Relaxed point defects in BaAu2O4 (Cmmm)

Each is one defect in a periodic cell, named by the atoms that it adds and removes. Nearby atoms may have rearranged, and its site needn't be the most stable one. Unless it was free, the lattice is the bulk crystal's, which may come from another functional.

One interstitial Ba atom (Au32Ba17O64, charge +2), relaxed in r2SCAN:
113
Lattice="0 6.9526 -11.8863 0 6.9526 11.8863 11.9023 6.9526 0" pbc="T T T"
O 1.493 8.685 -10.282
O 7.436 12.177 -10.288
O 10.416 12.178 -10.288
O 4.492 8.719 -10.247
Au 2.971 8.634 -8.932
Au 5.957 8.774 -8.887
Au 5.95 12.106 -8.938
Au 8.926 12.27 -8.947
O 1.487 8.69 -7.586
O 4.44 8.737 -7.569
O 7.437 12.204 -7.593
O 10.416 12.205 -7.594
Ba 0.033 6.953 -5.943
Ba 5.459 6.953 -5.944
Ba 2.976 10.429 -5.943
Ba 8.927 10.672 -5.943
O 7.453 8.652 -4.371
O 10.404 8.653 -4.371
O 1.486 5.216 -4.301
O 4.439 5.17 -4.318
O 1.488 8.69 -4.301
O 4.442 8.738 -4.318
O 1.512 12.122 -4.318
O 4.465 12.17 -4.301
O 7.437 12.204 -4.294
O 10.417 12.205 -4.293
O 7.439 15.607 -4.294
O 10.418 15.609 -4.294
Au 2.97 5.272 -2.955
Au 2.973 8.635 -2.955
Au 8.929 8.629 -2.986
Au 5.959 8.773 -2.999
Au 11.898 8.774 -2.999
Au 2.98 12.225 -2.954
Au 11.897 19.039 -2.999
Au 0.002 5.154 -2.948
Au 0.003 8.754 -2.948
Au 5.951 12.106 -2.949
Au 8.927 12.27 -2.94
Au 8.929 15.542 -2.94
O 7.443 8.699 -1.654
O 10.414 8.701 -1.654
O 1.493 5.221 -1.604
O 4.492 5.188 -1.641
O 1.495 8.685 -1.605
O 4.494 8.719 -1.64
O 1.46 12.14 -1.639
O 4.459 12.174 -1.605
O 7.437 12.177 -1.599
O 10.417 12.177 -1.599
O 7.439 15.634 -1.599
O 10.418 15.636 -1.599
Ba 2.976 3.477 0
Ba 0.002 6.954 0.015
Ba 5.949 6.953 -0.016
Ba 2.977 10.43 0
Ba 8.927 10.43 0
Ba 5.95 13.906 0.016
Ba 8.927 17.383 -0.001
O 1.459 5.189 1.639
O 4.458 5.222 1.605
O 1.46 8.719 1.639
O 4.459 8.686 1.604
O 7.437 8.682 1.599
O 10.417 8.683 1.598
O 4.491 12.141 1.64
O 1.493 12.174 1.604
O 7.44 12.159 1.654
O 10.412 12.16 1.654
O 7.441 15.654 1.654
O 10.413 15.653 1.653
Au 0.001 1.801 2.948
Au 8.927 8.589 2.94
Au 5.95 8.753 2.948
Au 0.001 12.107 2.948
Au 2.98 5.273 2.954
Au 2.981 8.634 2.953
Au 5.957 12.087 2.999
Au 11.896 12.086 2.999
Au 2.97 12.225 2.954
Au 8.926 12.231 2.986
Au 8.927 15.582 2.986
Au 11.897 15.727 2.998
O 1.511 5.168 4.318
O 4.464 5.217 4.301
O 1.512 8.737 4.316
O 4.465 8.69 4.301
O 7.438 8.654 4.293
O 10.417 8.655 4.293
O 4.439 12.122 4.318
O 1.486 12.168 4.301
O 7.451 12.207 4.371
O 10.401 12.207 4.37
O 7.452 15.604 4.37
O 10.403 15.604 4.37
Ba 0.492 6.953 5.943
Ba 5.919 6.953 5.943
Ba 8.927 10.188 5.943
Ba 2.976 10.43 5.943
Ba 8.927 13.906 5.943
O 7.451 12.208 7.515
O 10.403 12.21 7.516
O 1.513 8.737 7.569
O 4.466 8.691 7.585
Au 2.982 8.634 8.932
Au 5.952 8.753 8.937
Au 5.958 12.086 8.886
Au 8.927 12.231 8.899
O 1.461 8.718 10.246
O 7.441 12.157 10.232
O 10.412 12.161 10.232
O 4.46 8.686 10.282
Ba 0.002 6.954 11.87
